Relaxed structures: Pnma BeAl2O4(010) on Fm-3m NaI(100)

1 cell of BeAl2O4(010) on 2 of NaI(100), with [001] along [011]; the film is strained by +2.2% and −3.8% in the plane and +0.8% along its normal. The learned potential PET-MAD placed the film on the substrate, for up to three pairs of terminations. DFT then relaxed up to 6 Å on each side of the interface, with the rest of the substrate held and the rest of the film rigid, and the same atoms of each slab alone.

The interface (24 Al, 12 Be, 12 I, 12 Na and 48 O atoms), relaxed in r2SCAN+rVV10:
108
Lattice="4.512 0 0 0 9.0239 0 0 0 48" pbc="T T F"
I 0.006 4.511 6.552
I 0.006 9.023 6.552
Na 2.263 2.256 6.725
Na 2.263 6.768 6.725
Na 0.012 0.005 9.762
I 2.259 2.257 9.828
Na 0.012 4.517 9.762
I 2.259 6.769 9.828
I 0 0 12.985
Na 2.256 2.256 12.985
I 0 4.512 12.985
Na 2.256 6.768 12.985
Na 0 0 16.175
I 2.256 2.256 16.175
Na 0 4.512 16.175
I 2.256 6.768 16.175
Na 2.236 2.27 19.184
I 4.506 0.004 19.428
I 4.51 4.514 19.42
Na 2.249 6.755 19.452
I 2.396 2.291 22.291
I 2.179 6.807 22.715
Na 0.181 0.033 22.821
Na 4.254 4.708 23.144
O 0.933 0.896 24.865
Al 2.131 2.173 24.927
O 3.207 3.732 25.055
O 3.312 1.564 26.243
Be 4.111 3.052 26.19
O 0.865 7.627 26.244
Al 0.135 0.252 26.325
O 1.177 3.119 26.258
O 3.137 6.151 26.274
Al 2.295 4.635 26.44
Be 2.34 7.438 26.45
Al 4.417 6.738 27.487
O 3.265 8.266 27.469
O 3.366 3.672 27.598
Al 2.194 2.228 27.654
O 1.071 5.264 27.723
O 1.048 0.797 27.786
Be 0.243 1.429 29.049
O 3.173 1.433 29.022
O 1.052 2.885 29.027
Al 4.425 4.311 29.03
Be 1.884 5.948 29.006
O 3.481 5.964 28.99
O 1.095 7.386 28.993
Al 2.24 8.798 29.011
O 1.042 0.779 30.3
O 1.103 5.291 30.3
Al 2.201 2.259 30.387
Al 4.456 6.77 30.387
O 3.359 3.739 30.473
O 3.299 8.252 30.474
Al 4.495 0.214 31.762
O 3.356 1.641 31.762
O 1.233 3.068 31.762
Be 4.159 3.1 31.762
Al 2.162 4.726 31.762
O 3.3 6.153 31.762
O 0.911 7.58 31.762
Be 2.496 7.612 31.762
O 3.298 8.252 33.05
Al 2.201 2.26 33.138
O 3.359 3.739 33.051
Al 4.456 6.771 33.138
O 1.042 0.778 33.226
O 1.103 5.291 33.225
Be 0.242 1.419 34.514
O 3.168 1.45 34.513
O 1.046 2.877 34.513
Al 4.419 4.303 34.514
Be 1.903 5.931 34.513
O 3.489 5.961 34.513
O 1.099 7.39 34.513
Al 2.239 8.815 34.513
O 1.042 0.779 35.802
O 1.103 5.291 35.802
Al 2.201 2.259 35.889
Al 4.456 6.77 35.889
O 3.359 3.739 35.975
O 3.299 8.252 35.976
Al 2.168 4.709 37.245
O 3.305 6.141 37.237
O 0.923 7.595 37.243
Be 2.505 7.608 37.229
Al 4.503 0.239 37.271
O 3.35 1.641 37.28
O 1.223 3.066 37.285
Be 4.138 3.078 37.266
O 3.317 8.23 38.498
O 3.327 3.752 38.557
Al 4.458 6.788 38.579
O 1.106 5.343 38.693
O 1.009 0.776 38.8
Al 2.156 2.284 38.795
Be 0.086 1.596 39.812
Al 0.018 4.391 39.848
O 3.127 1.397 40.047
O 0.876 2.881 40.026
O 3.414 5.912 39.96
O 1.098 7.476 40.004
Al 2.446 8.764 40.005
Be 1.844 5.971 40.091
Al 4.385 6.848 41.213
O 0.88 5.363 41.258
O 3.27 8.104 41.458

The strained slab of Pnma BeAl2O4(010) alone (24 Al, 12 Be and 48 O atoms), relaxed in r2SCAN+rVV10:
84
Lattice="4.512 0 0 0 9.0239 0 0 0 30.24" pbc="T T F"
O 1.006 0.939 6.798
Al 2.132 2.182 7.035
O 3.14 3.666 6.994
Be 4.101 3.056 8.159
O 3.135 6.148 8.233
O 0.875 7.637 8.209
Al 0.192 0.271 8.251
O 3.349 1.555 8.255
O 1.159 3.116 8.296
Al 2.279 4.64 8.402
Be 2.346 7.436 8.442
Al 4.416 6.749 9.46
O 3.264 8.252 9.46
O 3.362 3.687 9.562
Al 2.201 2.242 9.672
O 1.07 5.276 9.697
O 1.061 0.799 9.759
Be 0.248 1.423 11.029
O 3.179 1.436 11.011
O 1.051 2.888 11.017
Al 4.425 4.319 11.01
Be 1.883 5.952 10.987
O 3.48 5.964 10.969
O 1.093 7.389 10.974
Al 2.247 8.793 10.99
O 1.043 0.78 12.282
O 1.103 5.292 12.282
Al 2.202 2.26 12.369
Al 4.456 6.771 12.369
O 3.359 3.74 12.456
O 3.3 8.253 12.457
Al 4.496 0.215 13.745
O 3.357 1.642 13.745
O 1.234 3.07 13.745
Be 4.16 3.101 13.744
Al 2.163 4.728 13.745
O 3.301 6.154 13.745
O 0.912 7.581 13.745
Be 2.497 7.613 13.745
O 3.36 3.74 15.033
O 3.299 8.253 15.032
Al 2.202 2.261 15.12
Al 4.457 6.772 15.121
O 1.043 0.779 15.208
O 1.104 5.292 15.208
Be 0.243 1.42 16.496
O 3.169 1.451 16.496
O 1.047 2.878 16.495
Al 4.42 4.305 16.496
Be 1.904 5.932 16.496
O 3.489 5.963 16.496
O 1.1 7.391 16.496
Al 2.239 8.816 16.496
O 1.043 0.78 17.784
O 1.103 5.292 17.784
Al 2.202 2.26 17.871
Al 4.456 6.771 17.871
O 3.359 3.74 17.958
O 3.3 8.253 17.959
Be 4.139 3.08 19.248
Al 2.169 4.71 19.228
O 3.306 6.142 19.219
O 0.924 7.596 19.226
Be 2.506 7.609 19.211
Al 4.504 0.24 19.254
O 3.351 1.643 19.263
O 1.224 3.067 19.268
O 3.327 3.753 20.54
O 3.318 8.231 20.481
Al 4.459 6.79 20.562
O 1.107 5.344 20.675
O 1.01 0.777 20.783
Al 2.156 2.285 20.777
Be 0.086 1.597 21.794
Al 0.019 4.393 21.831
O 3.415 5.913 21.942
O 3.128 1.398 22.029
O 0.877 2.882 22.008
O 1.099 7.477 21.987
Al 2.446 8.765 21.988
Be 1.844 5.972 22.074
O 0.881 5.364 23.241
Al 4.386 6.849 23.195
O 3.271 8.105 23.44
